Relaxed crystal structures

Nd(IO3)3 (P21/c), relaxed in r2SCAN:
{"group": "P2_1/c", "cell": {"a": 8.866, "b": 5.947, "c": 16.838, "beta": 114.56}, "sites": [["Nd", "4e", 0.1396, 0.2314, 0.0996], ["I", "4e", 0.0703, 0.1864, 0.3507], ["I", "4e", 0.3591, 0.6392, 0.5225], ["I", "4e", 0.4168, 0.5915, 0.801], ["O", "4e", 0.0611, 0.0525, 0.7031], ["O", "4e", 0.0931, 0.0895, 0.4579], ["O", "4e", 0.095, 0.6087, 0.67], ["O", "4e", 0.1348, 0.5977, 0.4912], ["O", "4e", 0.3338, 0.5891, 0.8829], ["O", "4e", 0.3428, 0.1835, 0.2548], ["O", "4e", 0.3594, 0.0859, 0.947], ["O", "4e", 0.3702, 0.5004, 0.1329], ["O", "4e", 0.4028, 0.0305, 0.1194]]}

NdTa3O9 (Pmc21), relaxed in r2SCAN:
{"group": "Pmc2_1", "cell": {"a": 7.844, "b": 16.472, "c": 5.535}, "sites": [["Nd", "2a", 0, 0.0833, 0.5057], ["Nd", "2a", 0, 0.4161, 0.51], ["Ta", "4c", 0.2618, 0.0877, 0.0264], ["Ta", "4c", 0.2603, 0.413, 0.027], ["Ta", "4c", 0.2574, 0.7504, 0.0279], ["O", "2a", 0, 0.0949, 0.0509], ["O", "2a", 0, 0.4371, 0.0461], ["O", "2a", 0, 0.7693, 0.0395], ["O", "2b", 0.5, 0.0631, 0.0371], ["O", "2b", 0.5, 0.3991, 0.0336], ["O", "2b", 0.5, 0.7339, 0.021], ["O", "4c", 0.2595, 0.1546, 0.3204], ["O", "4c", 0.2501, 0.4931, 0.3092], ["O", "4c", 0.268, 0.8269, 0.3035], ["O", "4c", 0.2022, 0.9931, 0.2722], ["O", "4c", 0.2083, 0.3319, 0.2792], ["O", "4c", 0.2114, 0.6578, 0.2593]]}

Bi(IO3)3 (P21/c), relaxed in r2SCAN:
{"group": "P2_1/c", "cell": {"a": 8.888, "b": 6.015, "c": 16.8, "beta": 114.72}, "sites": [["Bi", "4e", 0.1507, 0.2195, 0.1052], ["I", "4e", 0.071, 0.1846, 0.3531], ["I", "4e", 0.3565, 0.6417, 0.5211], ["I", "4e", 0.4146, 0.5993, 0.8], ["O", "4e", 0.0611, 0.0538, 0.699], ["O", "4e", 0.1082, 0.1005, 0.4629], ["O", "4e", 0.097, 0.6127, 0.6702], ["O", "4e", 0.1343, 0.6083, 0.4912], ["O", "4e", 0.3362, 0.5914, 0.8835], ["O", "4e", 0.3422, 0.1767, 0.2549], ["O", "4e", 0.3569, 0.0789, 0.9455], ["O", "4e", 0.3717, 0.4925, 0.1363], ["O", "4e", 0.4027, 0.0256, 0.1199]]}

Ta3SbO9 (Pnma), relaxed in r2SCAN:
{"group": "Pnma", "cell": {"a": 6.554, "b": 7.729, "c": 12.646}, "sites": [["Sb", "4c", 0.4986, 0.25, 0.0599], ["Ta", "4a", 0, 0, 0], ["Ta", "8d", 0.7261, 0.994, 0.2164], ["O", "8d", 0.7165, 0.0321, 0.0484], ["O", "8d", 0.0313, 0.9721, 0.1575], ["O", "8d", 0.4156, 0.0365, 0.1677], ["O", "4c", 0.0493, 0.25, 0.014], ["O", "4c", 0.7014, 0.25, 0.1973], ["O", "4c", 0.703, 0.75, 0.1968]]}

SmTa3O9 (Pmc21), relaxed in r2SCAN:
{"group": "Pmc2_1", "cell": {"a": 7.814, "b": 5.455, "c": 16.48}, "sites": [["Sm", "2a", 0, 0.2454, 0], ["Sm", "2a", 0, 0.2495, 0.3314], ["Ta", "4c", 0.2578, 0.2474, 0.1739], ["Ta", "4c", 0.2619, 0.2504, 0.8395], ["Ta", "4c", 0.2619, 0.2581, 0.5125], ["O", "2a", 0, 0.2982, 0.1799], ["O", "2a", 0, 0.3235, 0.5083], ["O", "2a", 0, 0.3237, 0.8549], ["O", "2b", 0.5, 0.1833, 0.1785], ["O", "2b", 0.5, 0.1871, 0.5018], ["O", "2b", 0.5, 0.1869, 0.8419], ["O", "4c", 0.1914, 0.0244, 0.42], ["O", "4c", 0.2038, 0.0131, 0.7583], ["O", "4c", 0.2112, 0.038, 0.0809], ["O", "4c", 0.2594, 0.4613, 0.2749], ["O", "4c", 0.264, 0.4585, 0.9411], ["O", "4c", 0.2755, 0.4679, 0.6054]]}

NdTa3O9 (Pmc21), no spin, relaxed in r2SCAN:
{"group": "Pmc2_1", "cell": {"a": 7.842, "b": 5.523, "c": 16.537}, "sites": [["Nd", "2a", 0, 0.2549, 0], ["Nd", "2a", 0, 0.254, 0.3326], ["Ta", "4c", 0.2562, 0.2451, 0.1688], ["Ta", "4c", 0.2615, 0.2514, 0.8329], ["Ta", "4c", 0.2614, 0.253, 0.5058], ["O", "2a", 0, 0.288, 0.1713], ["O", "2a", 0, 0.3111, 0.4948], ["O", "2a", 0, 0.313, 0.8468], ["O", "2b", 0.5, 0.1968, 0.1704], ["O", "2b", 0.5, 0.1933, 0.4998], ["O", "2b", 0.5, 0.1946, 0.8366], ["O", "4c", 0.1978, 0.0076, 0.4174], ["O", "4c", 0.2092, -0.0008, 0.7554], ["O", "4c", 0.2116, 0.0197, 0.079], ["O", "4c", 0.2565, 0.4799, 0.2605], ["O", "4c", 0.2603, 0.4856, 0.925], ["O", "4c", 0.2595, 0.494, 0.5889]]}

In(IO3)3 (R-3), no spin, relaxed in r2SCAN:
{"group": "R-3", "cell": {"a": 9.789, "c": 14.411}, "sites": [["In", "6c", 0, 0, 0.322], ["I", "18f", 0.2936, -0.0046, 0.0796], ["O", "18f", 0.4809, 0.1755, 0.1041], ["O", "18f", 0.3749, 0.865, 0.0729], ["O", "18f", 0.2754, 0.0298, 0.9575]]}

In(IO3)3 (R-3), relaxed in r2SCAN:
{"group": "R-3", "cell": {"a": 9.789, "c": 14.411}, "sites": [["In", "6c", 0, 0, 0.322], ["I", "18f", 0.2936, 0.9954, 0.0796], ["O", "18f", 0.4809, 0.1754, 0.1041], ["O", "18f", 0.3749, 0.865, 0.0729], ["O", "18f", 0.2754, 0.0298, 0.9575]]}
